Relaxed point defects in ThLa4Au2Bi (I4/mcm)

Each is one defect in a periodic cell, named by the atoms that it adds and removes. Nearby atoms may have rearranged, and its site needn't be the most stable one. Unless it was free, the lattice is the bulk crystal's, which may come from another functional.

One Bi vacancy (Au12Bi5La24Th6, net moment 17.7 μB), relaxed in r2SCAN+rVV10:
47
Lattice="4.0362 4.0362 7.5173 -8.0723 8.0723 0 12.1085 -28.2531 7.5173" pbc="T T T"
La -1.267 2.672 2.137
La 2.825 -6.818 2.175
La 1.248 -2.693 2.164
La -2.613 -1.197 2.229
Bi 4.078 -12.056 3.831
Bi 0.017 -8.041 3.787
Bi -4.041 4.041 3.759
La 1.197 2.613 5.288
La -1.254 5.247 5.342
La 5.276 -14.873 5.36
La 2.811 -9.292 5.384
La 1.254 -5.245 5.392
La -1.203 -2.664 5.406
La 2.693 -1.248 5.353
La -2.672 1.267 5.38
Au 6.926 -21.308 7.457
Au 9.173 -19.058 7.513
Au 5.108 -17.267 7.48
Th 8.06 -16.167 7.522
Au 2.878 -15.07 7.53
Au 6.95 -13.209 7.522
Th 4.058 -12.096 7.513
Au 2.962 -6.914 7.504
Th 4.056 -4.007 7.5
Au 5.153 -1.117 7.517
Au 2.945 1.091 7.517
Au 1.109 5.092 7.456
Th -0.029 8.053 7.534
Au 5.159 -9.144 7.555
Au 1.128 -2.889 7.578
Au -1.055 2.927 7.579
Th 0.021 0.051 7.742
La 9.281 -21.435 9.643
La 6.7 -18.977 9.628
La 10.837 -17.384 9.675
La 5.256 -14.919 9.65
La 9.336 -13.376 9.687
La 6.821 -10.839 9.721
La 5.3 -6.787 9.724
La 2.82 -1.217 9.734
Bi 12.077 -20.197 11.248
Bi 8.02 -16.186 11.203
La 9.289 -18.964 12.818
La 10.839 -14.893 12.831
La 6.787 -13.372 12.828
La 5.304 -9.336 12.865
Th 8.021 -16.166 14.81
